Relaxed structures: P42/mnm CoF2(100) on P-43m Cu3TaSe4(110)

3 cells of CoF2(100) on 1 of Cu3TaSe4(110), with [01-1] along [001]; the film is strained by +2.1% and −0.9% in the plane and −0.7% along its normal. The learned potential PET-MAD placed the film on the substrate, for up to three pairs of terminations. DFT then relaxed up to 6 Å on each side of the interface, with the rest of the substrate held and the rest of the film rigid, and the same atoms of each slab alone.

The interface (24 Co, 15 Cu, 48 F, 20 Se and 5 Ta atoms), relaxed in r2SCAN+rVV10:
112
Lattice="5.6194 0 0 0 7.947 0 0 0 53.76" pbc="T T F"
Se 4.286 4.203 7.351
Cu 3.056 6.09 7.847
Se 1.407 2.013 9.3
Ta 2.814 3.965 9.316
Cu 0.009 3.996 9.368
Se 1.389 6.023 9.463
Se 4.221 0.001 11.341
Cu 2.747 1.962 11.32
Se 4.204 3.929 11.332
Cu 2.856 5.931 11.389
Cu 0 0 13.336
Ta 2.81 0 13.336
Se 1.397 1.998 13.336
Se 1.397 5.949 13.336
Se 4.222 0 15.333
Cu 2.81 1.987 15.322
Se 4.222 3.973 15.312
Cu 2.81 5.96 15.322
Se 1.397 1.976 17.309
Cu 0 3.973 17.309
Ta 2.81 3.973 17.309
Se 1.397 5.971 17.309
Se 4.222 0 19.285
Cu 2.81 1.987 19.296
Se 4.222 3.973 19.307
Cu 2.81 5.96 19.296
Cu 0 0 21.283
Ta 2.81 0 21.283
Se 1.397 1.998 21.283
Se 1.397 5.949 21.283
Se 4.21 3.923 23.225
Cu 2.86 5.929 23.225
Cu 2.765 1.953 23.298
Se 4.228 7.943 23.276
Cu 0.051 3.972 25.127
Se 1.404 6.008 25.144
Ta 2.818 3.967 25.248
Se 1.432 1.997 25.316
Cu 3.003 6.073 26.821
Se 4.331 4.128 27.166
F 5.474 1.371 28.162
F 3.296 7.217 28.344
F 1.44 4.22 28.44
Co 1.148 2.432 29.165
Co 3.108 4.97 29.226
Co 4.959 7.787 29.225
F 4.773 5.87 30.027
F 1.058 0.542 30.127
F 2.893 3.066 30.083
F 1.971 5.823 30.626
F 3.878 0.514 30.741
F 0.044 3.167 30.656
Co 0.271 5.033 31.491
Co 2.158 7.666 31.539
Co 4.003 2.376 31.571
F 4.199 4.256 32.392
F 0.463 6.863 32.411
F 2.348 1.555 32.459
F 1.406 4.217 32.918
F 5.153 1.582 32.972
F 3.278 6.863 32.959
Co 1.202 2.378 33.841
Co 3.075 5.027 33.841
Co 4.949 7.676 33.841
F 0.991 0.542 34.755
F 2.864 3.191 34.755
F 4.738 5.84 34.755
F 3.803 0.541 35.231
F 0.057 3.19 35.231
F 1.93 5.839 35.231
Co 4.012 2.377 36.141
Co 0.266 5.026 36.141
Co 2.139 7.675 36.141
F 2.35 1.563 37.053
F 4.224 4.212 37.053
F 0.477 6.861 37.053
F 5.162 1.563 37.526
F 1.415 4.212 37.526
F 3.288 6.861 37.526
Co 1.202 2.378 38.44
Co 3.075 5.027 38.44
Co 4.949 7.676 38.44
F 0.991 0.542 39.354
F 2.864 3.191 39.354
F 4.738 5.84 39.354
F 3.803 0.541 39.83
F 0.057 3.19 39.83
F 1.93 5.839 39.83
Co 4.012 2.377 40.739
Co 0.266 5.026 40.739
Co 2.139 7.675 40.739
F 2.337 1.576 41.645
F 4.21 4.225 41.645
F 0.464 6.874 41.645
F 5.145 1.578 42.161
F 1.399 4.227 42.161
F 3.272 6.876 42.161
Co 1.205 2.377 43.064
Co 3.078 5.026 43.064
Co 4.951 7.675 43.064
F 1.036 0.509 43.945
F 2.909 3.158 43.945
F 4.782 5.807 43.945
F 3.894 0.48 44.549
F 0.148 3.129 44.549
F 2.021 5.778 44.549
Co 3.968 2.402 45.435
Co 0.222 5.051 45.435
Co 2.095 7.7 45.435
F 2.574 1.399 46.373
F 4.447 4.048 46.373
F 0.701 6.697 46.373

The strained slab of P42/mnm CoF2(100) alone (24 Co and 48 F atoms), relaxed in r2SCAN+rVV10:
72
Lattice="5.6194 0 0 0 7.947 0 0 0 32" pbc="T T F"
F 5.369 1.42 6.92
F 1.623 4.069 6.92
F 3.496 6.717 6.92
Co 1.161 2.408 7.861
Co 3.034 5.056 7.861
Co 4.908 7.705 7.861
F 1.063 0.486 8.752
F 2.936 3.134 8.752
F 4.809 5.783 8.752
F 3.834 0.512 9.355
F 0.086 3.162 9.354
F 1.96 5.811 9.355
Co 4.01 2.374 10.234
Co 0.263 5.023 10.234
Co 2.137 7.672 10.234
F 2.332 1.573 11.127
F 4.204 4.223 11.126
F 0.458 6.872 11.126
F 5.144 1.57 11.652
F 1.398 4.219 11.652
F 3.271 6.868 11.652
Co 1.193 2.377 12.551
Co 3.066 5.025 12.551
Co 4.939 7.674 12.551
F 0.982 0.541 13.464
F 2.855 3.19 13.464
F 4.728 5.839 13.464
F 3.793 0.539 13.94
F 0.047 3.188 13.94
F 1.92 5.838 13.94
Co 4.003 2.375 14.85
Co 0.256 5.024 14.85
Co 2.13 7.673 14.85
F 2.341 1.562 15.762
F 4.214 4.211 15.762
F 0.468 6.86 15.762
F 5.152 1.562 16.235
F 1.406 4.211 16.235
F 3.279 6.86 16.235
Co 1.193 2.377 17.149
Co 3.066 5.025 17.149
Co 4.939 7.674 17.149
F 0.982 0.541 18.063
F 2.855 3.19 18.063
F 4.728 5.839 18.063
F 3.793 0.539 18.539
F 0.047 3.188 18.539
F 1.92 5.838 18.539
Co 4.003 2.375 19.449
Co 0.256 5.024 19.449
Co 2.13 7.673 19.449
F 2.328 1.575 20.355
F 4.201 4.224 20.355
F 0.455 6.873 20.355
F 5.135 1.577 20.87
F 1.389 4.226 20.87
F 3.262 6.875 20.87
Co 1.195 2.376 21.773
Co 3.068 5.025 21.773
Co 4.942 7.674 21.773
F 1.026 0.508 22.655
F 2.899 3.157 22.655
F 4.772 5.806 22.655
F 3.884 0.478 23.258
F 0.138 3.127 23.258
F 2.011 5.776 23.258
Co 3.958 2.4 24.144
Co 0.212 5.049 24.144
Co 2.085 7.698 24.144
F 2.564 1.397 25.082
F 4.437 4.046 25.082
F 0.691 6.695 25.082
